Relaxed surfaces of VMoInF6 (Ima2)

Miller indices refer to the conventional cell with roughly a = 7.8 Å, b = 10.8 Å, c = 7.6 Å. A slab's termination, or an adsorbate's site, needn't be the most stable one. Unless it was free, the lattice is the bulk crystal's, which may come from another functional.

A (011) slab (24 F, 4 In, 4 Mo and 4 V atoms), relaxed in r2SCAN with the first 12 atoms held:
36
Lattice="7.6188 0 0 -3.8094 6.6522 0 0 0 27.1173" pbc="T T F"
V 0 2.275 11.562
V 3.809 2.275 11.562
Mo 1.905 5.598 11.565
F 1.905 1.666 11.925
F 0.403 4.251 11.906
F 3.407 4.251 11.906
In -1.905 5.946 12.555
F -0.403 1.918 13.535
F 4.212 1.918 13.535
F 1.905 6.039 13.582
Mo 5.714 1.134 14.683
In 1.905 1.943 15.351
F 0.363 3.898 7.276
F 3.447 3.898 7.276
Mo 1.905 3.42 8.421
In -1.905 4.053 8.553
F 1.905 5.097 9.548
F 0.384 2.633 9.598
F 3.425 2.633 9.598
F 5.714 2.811 11.166
F 4.168 0.27 11.26
F 7.26 0.27 11.26
F 4.165 0.396 15.839
F 7.264 0.396 15.839
F 5.714 2.815 15.834
F 1.905 0.519 17.423
F -0.334 4.66 17.501
F 4.144 4.66 17.501
V 0.041 6.638 17.791
V 3.769 6.638 17.791
Mo -1.905 3.356 17.89
F -0.417 1.949 18.241
F 4.227 1.949 18.241
F 1.905 6.052 18.336
In 1.905 3.477 18.546
F -1.905 4.103 19.69

A (011) slab (24 F, 4 In, 4 Mo and 4 V atoms, net moment 1.2 μB), relaxed in r2SCAN with the first 15 atoms held:
36
Lattice="7.6188 0 0 -3.8094 6.6522 0 0 0 25.5348" pbc="T T F"
Mo -1.905 5.495 10.857
In 1.905 6.305 11.525
F 1.905 0.585 11.966
F -0.363 4.752 11.999
F 4.172 4.752 11.999
F 1.905 4.897 13.535
F 0.363 2.345 13.68
F 3.447 2.345 13.68
Mo 1.905 1.017 13.985
V 0 4.346 13.981
V 3.809 4.346 13.981
F -1.905 3.737 14.345
F -3.407 6.322 14.326
F -0.403 6.322 14.326
In 5.714 1.365 14.975
F 1.905 0.231 7.208
F -0.313 4.423 7.287
F 4.122 4.423 7.287
Mo 5.714 3.071 7.502
V -0.043 6.391 7.74
V 3.852 6.391 7.74
F -0.336 1.735 7.834
F 4.145 1.735 7.834
F 1.905 5.848 8.022
In 1.905 3.23 8.519
F -1.905 3.825 9.75
F -3.46 6.261 9.724
F -0.349 6.261 9.724
F 0.392 4.002 15.906
F 3.417 4.002 15.906
F 1.905 1.507 15.966
Mo 1.905 3.277 17.128
F 0.315 2.567 18.105
F 3.495 2.567 18.105
F 1.905 4.904 18.11
In -1.905 3.675 18.187

A (110) slab (24 F, 4 In, 4 Mo and 4 V atoms), relaxed in r2SCAN with the first 13 atoms held:
36
Lattice="7.6658 0 0 3.8808 6.6109 0 0 0 27.0911" pbc="T T F"
V 1.907 1.06 11.57
Mo 5.742 1.063 11.567
Mo 3.844 4.365 11.572
F 9.998 5.696 12.026
F 7.658 1.593 12.054
F 5.255 5.761 12.113
F 2.375 1.27 13.536
F 3.909 3.836 13.548
F 5.356 1.43 13.555
In 7.333 3.139 14.529
V 3.8 2.144 14.693
In 5.034 6.211 14.856
F 5.274 2.93 15.849
In 5.132 1.275 7.16
F 10.023 5.916 7.29
F 7.426 1.712 7.426
V 11.477 6.595 8.519
In 8.566 3.339 8.934
F 6.078 0.824 9.542
F 1.372 0.989 9.569
F 3.887 4.88 9.588
F 3.825 0.562 11.139
F 2.383 3.004 11.072
F 5.378 3.05 11.125
F 3.507 0.506 15.886
F 2.3 2.787 15.896
F 9.001 5.135 16.757
F 7.573 2.749 17.298
F 6.173 5.135 17.411
V 5.619 3.2 17.791
Mo 9.473 3.394 17.764
Mo 7.734 6.415 17.768
F 5.271 1.219 18.143
F 3.739 3.885 18.178
F 2.49 1.407 18.33
F 8.457 4.819 19.099

A (231) slab (60 F, 10 In, 10 Mo and 10 V atoms, net moment 4 μB), relaxed in r2SCAN with the first 32 atoms held:
90
Lattice="7.6658 0 0 -3.8819 16.6087 0 0 0 27.0685" pbc="T T F"
In 4.119 0.838 11.468
F 3.943 4.953 11.733
F -2.471 15.342 11.685
F 2.214 15.497 11.728
F -1.574 9.945 12.11
F 1.368 9.88 12.113
Mo -0.059 11.345 12.183
F -1.47 12.843 12.207
In 6.418 3.808 12.32
F 1.453 12.75 12.262
F -0.123 1.115 12.639
F 5.286 7.24 12.654
F 2.297 7.267 12.652
F -0.088 15.084 13.18
V 3.771 6.103 13.428
V -2.003 14.408 13.428
Mo 1.828 14.41 13.431
F 3.747 13.733 13.74
In 0.238 6.964 13.954
F 5.196 4.859 14.171
F 2.216 5.014 14.214
F 0.062 11.079 14.22
F -2.512 16.006 14.599
F 2.211 16.071 14.596
Mo -0.057 0.862 14.669
F 1.454 2.266 14.748
F 6.197 2.36 14.693
In 2.537 9.934 14.806
F 3.662 7.241 15.125
F -1.584 13.393 15.138
F 1.405 13.366 15.14
F -0.086 4.601 15.666
F 1.759 0.962 7.225
F -1.454 11.334 7.566
F 1.456 11.352 7.759
F 2.944 4.2 7.901
In -1.978 15.343 8.122
F 0.111 2.963 8.391
V -0.094 10.52 8.507
V 5.921 2.316 8.648
Mo 2.069 2.387 8.61
F 3.999 1.643 8.811
In 3.528 11.273 8.865
F -1.543 9.328 9.247
F 3.745 15.526 9.175
F 1.176 9.224 9.288
F 5.245 3.886 9.594
F 5.011 6.655 9.74
Mo 3.578 5.114 9.76
F 1.548 0.885 9.917
F 2.123 6.496 9.931
F -0.066 11.563 10.144
F 6.232 1.132 10.181
F 2.262 3.612 10.254
F 3.689 8.938 10.66
V 1.774 8.248 10.927
Mo 5.617 8.285 10.93
V 3.803 16.497 10.917
F -0.132 7.597 11.302
Mo 1.83 3.915 15.928
V 5.662 3.937 15.926
V -0.076 12.352 16.03
F 3.759 3.257 16.173
F 1.381 11.019 16.594
In 4.021 13.089 16.604
F 0.026 0.583 16.697
F -1.662 11.185 16.754
F 5.103 5.538 17.03
F 2.18 5.567 17.105
Mo 3.678 6.989 17.16
F 5.152 8.423 17.158
F 2.253 8.49 17.217
F 0.479 13.898 17.331
F 1.338 2.819 17.582
F 6.145 2.944 17.627
In -1.162 16.282 17.606
F -2.06 14.185 18.159
F 3.595 10.662 18.329
V -0.125 1.653 18.373
V 1.63 10.096 18.351
Mo -2.153 9.933 18.515
F -0.201 9.307 18.595
Mo -0.528 12.86 18.752
F 1.244 0.477 19.126
In 4.222 2.447 19.063
F 3.71 6.893 19.209
F 1.05 11.689 19.411
F 6.044 1.177 19.526
F -1.754 11.506 19.791
In 4.999 7.994 20.662

A (130) slab (48 F, 8 In, 8 Mo and 8 V atoms, net moment 4 μB), relaxed in r2SCAN with the first 27 atoms held:
72
Lattice="7.6177 0 0 3.8089 12.6629 0 0 0 27.631" pbc="T T F"
F 7.593 7.077 11.676
F 2.389 5.486 11.923
F 5.195 5.503 11.865
F 3.731 3.113 12.213
V 3.781 1.089 12.395
Mo 5.687 7.419 12.392
Mo 9.496 7.422 12.399
F 7.54 11.728 12.577
F 9.004 9.338 12.925
F 6.198 9.355 12.868
F 3.784 7.764 13.115
In 6.698 3.859 13.778
F 5.195 1.338 13.853
F 2.389 1.394 13.876
V 7.59 10.314 14.036
F 6.198 6.571 14.196
F 9.004 6.627 14.219
In 2.889 4.106 14.294
F 7.593 0.201 14.957
F 9.004 11.29 15.147
F 6.198 11.273 15.204
F 7.54 8.9 15.495
Mo 1.878 0.546 15.68
Mo 5.687 0.543 15.673
V 7.59 6.876 15.677
F 7.54 4.852 15.859
F 6.198 2.479 16.149
In 7.6 4.07 6.923
F 1.359 2.36 7.324
F 6.143 2.423 7.341
F 10.168 9.314 8.104
F 5.15 9.396 8.202
V 3.754 10.936 8.305
F 3.778 1.195 8.467
F 10.011 12.379 8.503
F 5.196 12.331 8.588
Mo 1.883 1.621 9.14
Mo 5.676 1.615 9.133
V 3.765 8.351 9.381
F 3.787 6.323 9.506
F 2.383 3.532 9.69
F 5.17 3.501 9.748
In 6.906 10.219 9.743
F 7.585 1.99 9.834
F 3.815 10.299 10.197
F 5.411 8.199 10.535
F 9.808 8.186 10.562
V 3.774 4.617 10.68
F 5.255 0.789 11.011
F 2.374 0.86 10.986
In 10.572 11.499 12.197
F 1.341 2.479 16.154
F 3.784 0.942 16.349
F 6.282 7.219 17.155
F 8.878 7.218 17.162
V 7.582 3.439 17.314
F 5.265 12.506 17.56
F 9.914 12.52 17.557
In 7.424 9.416 17.876
F 3.77 6.134 18.113
In 3.722 9.335 18.067
F 1.397 4.43 18.268
F 6.158 4.41 18.298
F 7.61 2.014 18.646
V 7.589 0.042 18.84
Mo 1.904 6.278 19.003
Mo 5.635 6.268 19.003
F 5.24 8.208 19.469
F 9.937 8.201 19.51
F 7.577 6.506 19.738
F 3.751 10.963 19.679
In 3.766 5.519 21.275
